Relaxed structures: Pm-3n Mo3Si(110) on Fm-3m Na2Se(110)

1 cell of Mo3Si(110) on 1 of Na2Se(110), with [001] along [1-10]; the film is strained by −2.5% and −2.5% in the plane and +1.8% along its normal. The learned potential PET-MAD placed the film on the substrate, for up to three pairs of terminations. DFT then relaxed up to 6 Å on each side of the interface, with the rest of the substrate held and the rest of the film rigid, and the same atoms of each slab alone.

The interface (24 Mo, 16 Na, 8 Se and 8 Si atoms), relaxed in r2SCAN+rVV10:
56
Lattice="4.7628 0 0 0 6.7356 0 0 0 44.8" pbc="T T F"
Na 0.004 1.824 6.625
Se 2.386 3.365 6.632
Na 0.005 4.904 6.632
Se 4.762 0.001 8.871
Na 2.381 1.697 8.96
Na 2.379 5.037 8.957
Na 0 1.684 11.322
Se 2.381 3.368 11.322
Na 0 5.052 11.322
Se 0 0 13.703
Na 2.381 1.684 13.703
Na 2.381 5.052 13.703
Na 0 1.684 16.085
Se 2.381 3.368 16.085
Na 0 5.052 16.085
Se 0 0 18.466
Na 2.381 1.684 18.466
Na 2.381 5.052 18.466
Na 4.695 1.688 20.805
Na 0.071 5.046 20.804
Se 2.383 3.368 20.876
Se 0.006 6.734 23.146
Na 1.543 2.213 23.5
Na 3.232 4.52 23.5
Mo 3.738 0.98 25.359
Mo 1.038 5.753 25.359
Mo 0.007 3.368 26.331
Mo 2.389 3.367 26.355
Mo 1.21 0.812 26.953
Mo 3.566 5.922 26.953
Si 3.589 1.664 27.984
Si 1.188 5.07 27.984
Mo 1.204 2.487 28.83
Mo 3.574 4.247 28.83
Mo 0.007 0 29.698
Mo 2.389 -0.001 29.709
Mo 3.578 2.542 30.583
Mo 1.199 4.193 30.582
Si 1.198 1.683 31.46
Si 3.58 5.051 31.46
Mo 3.579 0.839 32.335
Mo 1.198 5.896 32.333
Mo 0.007 3.367 33.217
Mo 2.389 3.368 33.217
Mo 1.2 0.842 34.099
Mo 3.581 5.893 34.101
Si 3.581 1.682 34.967
Si 1.2 5.055 34.967
Mo 1.2 2.6 35.83
Mo 3.581 4.136 35.836
Mo 0.01 0.003 36.664
Mo 2.391 0.001 36.664
Mo 3.586 2.423 37.67
Mo 1.203 4.318 37.665
Si 1.204 1.731 38.262
Si 3.586 5.009 38.267

The strained slab of Pm-3n Mo3Si(110) alone (24 Mo and 8 Si atoms), relaxed in r2SCAN+rVV10:
32
Lattice="4.7628 0 0 0 6.7356 0 0 0 25.92" pbc="T T F"
Mo 3.584 0.981 6.51
Mo 1.199 5.761 6.51
Mo 0.008 3.372 7.436
Mo 2.39 3.369 7.437
Mo 1.199 0.816 8.06
Mo 3.58 5.926 8.059
Si 3.581 1.675 9.077
Si 1.199 5.066 9.077
Mo 1.199 2.49 9.921
Mo 3.58 4.252 9.922
Mo 0.008 0.003 10.793
Mo 2.39 0.003 10.794
Mo 3.58 2.545 11.681
Mo 1.199 4.197 11.68
Si 1.198 1.687 12.555
Si 3.58 5.055 12.555
Mo 3.58 0.842 13.43
Mo 1.199 5.9 13.428
Mo 0.008 3.371 14.312
Mo 2.39 3.372 14.311
Mo 1.2 0.846 15.194
Mo 3.581 5.897 15.195
Si 3.581 1.686 16.062
Si 1.201 5.059 16.062
Mo 1.2 2.604 16.925
Mo 3.581 4.139 16.93
Mo 0.011 0.007 17.758
Mo 2.392 0.004 17.759
Mo 3.586 2.427 18.765
Mo 1.204 4.322 18.759
Si 1.205 1.735 19.357
Si 3.586 5.013 19.362

The interface (24 Mo, 16 Na, 8 Se and 8 Si atoms), relaxed in r2SCAN+rVV10:
56
Lattice="4.7628 0 0 0 6.7356 0 0 0 46.08" pbc="T T F"
Na 0.004 1.824 7.105
Se 2.386 3.365 7.112
Na 0.005 4.904 7.112
Se 4.762 0.001 9.351
Na 2.381 1.697 9.44
Na 2.379 5.037 9.437
Na 0 1.684 11.802
Se 2.381 3.368 11.802
Na 0 5.052 11.802
Se 0 0 14.183
Na 2.381 1.684 14.183
Na 2.381 5.052 14.183
Na 0 1.684 16.565
Se 2.381 3.368 16.565
Na 0 5.052 16.565
Se 0 0 18.946
Na 2.381 1.684 18.946
Na 2.381 5.052 18.946
Na 0.061 4.965 21.248
Se 2.4 3.387 21.281
Na 4.74 1.693 21.364
Na 2.58 5.678 23.049
Se 0.24 0.123 23.761
Na 1.643 2.539 24.08
Si 3.487 4.484 25.481
Mo 1.103 5.274 25.924
Mo 3.61 0.439 26.078
Mo 2.344 2.848 27.096
Mo 4.729 2.853 27.066
Mo 1.166 0.302 27.67
Mo 3.521 5.459 27.822
Si 3.536 1.147 28.736
Si 1.14 4.563 28.686
Mo 1.147 1.976 29.585
Mo 3.531 3.695 29.592
Mo 4.718 6.21 30.448
Mo 2.332 6.209 30.457
Mo 3.529 1.996 31.334
Mo 1.149 3.672 31.334
Si 1.148 1.15 32.208
Si 3.53 4.519 32.208
Mo 3.53 0.306 33.083
Mo 1.149 5.363 33.081
Mo 2.341 2.846 33.956
Mo 4.716 2.845 33.955
Mo 1.149 0.312 34.819
Mo 3.53 5.348 34.852
Si 3.531 1.172 35.687
Si 1.15 4.539 35.686
Mo 1.15 2.063 36.563
Mo 3.532 3.651 36.69
Mo 2.325 6.241 37.368
Mo 4.738 6.239 37.372
Mo 3.533 1.82 38.329
Mo 1.153 3.75 38.261
Si 1.153 1.22 39.038

The strained slab of Pm-3n Mo3Si(110) alone (24 Mo and 8 Si atoms), relaxed in r2SCAN+rVV10:
32
Lattice="4.7628 0 0 0 6.7356 0 0 0 26.88" pbc="T T F"
Si 3.538 4.623 6.6
Mo 1.157 5.201 7.294
Mo 3.538 0.416 7.365
Mo 2.359 2.906 8.272
Mo 4.716 2.908 8.278
Mo 1.156 0.348 8.896
Mo 3.537 5.482 9.059
Si 1.157 4.595 9.93
Si 3.537 1.203 9.951
Mo 1.156 2.011 10.799
Mo 3.537 3.733 10.827
Mo 2.343 6.249 11.682
Mo 4.731 6.249 11.682
Mo 3.537 2.029 12.566
Mo 1.157 3.706 12.566
Si 1.156 1.184 13.44
Si 3.537 4.552 13.44
Mo 3.537 0.339 14.315
Mo 1.156 5.397 14.313
Mo 2.348 2.88 15.188
Mo 4.724 2.879 15.187
Mo 1.157 0.346 16.051
Mo 3.538 5.382 16.084
Si 3.539 1.205 16.919
Si 1.158 4.573 16.918
Mo 1.158 2.097 17.795
Mo 3.539 3.685 17.922
Mo 2.332 6.274 18.6
Mo 4.746 6.272 18.604
Mo 1.161 3.784 19.494
Mo 3.54 1.854 19.561
Si 1.161 1.254 20.27

The interface (24 Mo, 16 Na, 8 Se and 8 Si atoms), relaxed in r2SCAN+rVV10:
56
Lattice="4.7628 0 0 0 6.7356 0 0 0 44.8" pbc="T T F"
Na 0.004 1.824 6.643
Se 2.386 3.365 6.65
Na 0.005 4.904 6.65
Se 4.762 0.001 8.89
Na 2.381 1.697 8.979
Na 2.379 5.037 8.975
Na 0 1.684 11.341
Se 2.381 3.368 11.341
Na 0 5.052 11.341
Se 0 0 13.722
Na 2.381 1.684 13.722
Na 2.381 5.052 13.722
Na 0 1.684 16.103
Se 2.381 3.368 16.103
Na 0 5.052 16.103
Se 0 0 18.485
Na 2.381 1.684 18.485
Na 2.381 5.052 18.485
Na 0.015 1.728 20.82
Se 2.403 3.386 20.836
Na 0.024 5.033 20.864
Na 2.39 1.625 23.069
Se 0.041 6.712 23.183
Na 2.403 4.874 23.407
Si 0.783 3.223 25.412
Si 3.225 0.042 25.484
Mo 0.835 0.611 25.86
Mo 3.176 2.612 26.072
Mo 1.999 5.012 26.991
Mo 4.384 5.013 27.012
Mo 0.803 2.391 27.822
Mo 3.185 0.856 27.865
Si 3.189 3.316 28.727
Si 0.812 6.696 28.712
Mo 0.812 4.143 29.592
Mo 3.193 5.834 29.601
Mo 2.002 1.624 30.488
Mo 4.386 1.625 30.49
Mo 3.192 4.152 31.357
Mo 0.813 5.829 31.357
Si 0.811 3.307 32.231
Si 3.193 6.675 32.231
Mo 0.812 0.784 33.104
Mo 3.193 2.462 33.107
Mo 2.001 4.99 33.987
Mo 4.382 4.989 33.988
Mo 3.193 0.757 34.846
Mo 0.812 2.488 34.845
Si 3.195 3.307 35.684
Si 0.814 6.676 35.683
Mo 0.813 4.185 36.693
Mo 3.194 5.794 36.695
Mo 2.001 1.629 37.328
Mo 4.383 1.617 37.329
Mo 3.207 4 38.233
Mo 0.829 5.975 38.229

The strained slab of Pm-3n Mo3Si(110) alone (24 Mo and 8 Si atoms), relaxed in r2SCAN+rVV10:
32
Lattice="4.7628 0 0 0 6.7356 0 0 0 25.92" pbc="T T F"
Si 3.203 0.013 6.557
Si 0.821 3.249 6.557
Mo 0.821 0.709 7.125
Mo 3.203 2.553 7.125
Mo 2.012 4.998 8.119
Mo 4.394 4.998 8.119
Mo 3.203 0.862 8.967
Mo 0.821 2.399 8.967
Si 3.203 3.311 9.845
Si 0.822 6.686 9.845
Mo 0.822 4.159 10.726
Mo 3.203 5.837 10.726
Mo 2.012 1.631 11.611
Mo 4.394 1.631 11.611
Mo 3.202 4.16 12.483
Mo 0.822 5.836 12.483
Si 0.821 3.314 13.358
Si 3.203 6.683 13.358
Mo 0.822 0.792 14.23
Mo 3.203 2.47 14.233
Mo 2.011 4.998 15.113
Mo 4.392 4.997 15.114
Mo 3.203 0.765 15.972
Mo 0.822 2.495 15.972
Si 3.205 3.315 16.81
Si 0.823 6.684 16.809
Mo 0.823 4.193 17.819
Mo 3.204 5.802 17.821
Mo 2.011 1.637 18.454
Mo 4.392 1.625 18.455
Mo 3.216 4.008 19.359
Mo 0.839 5.983 19.355
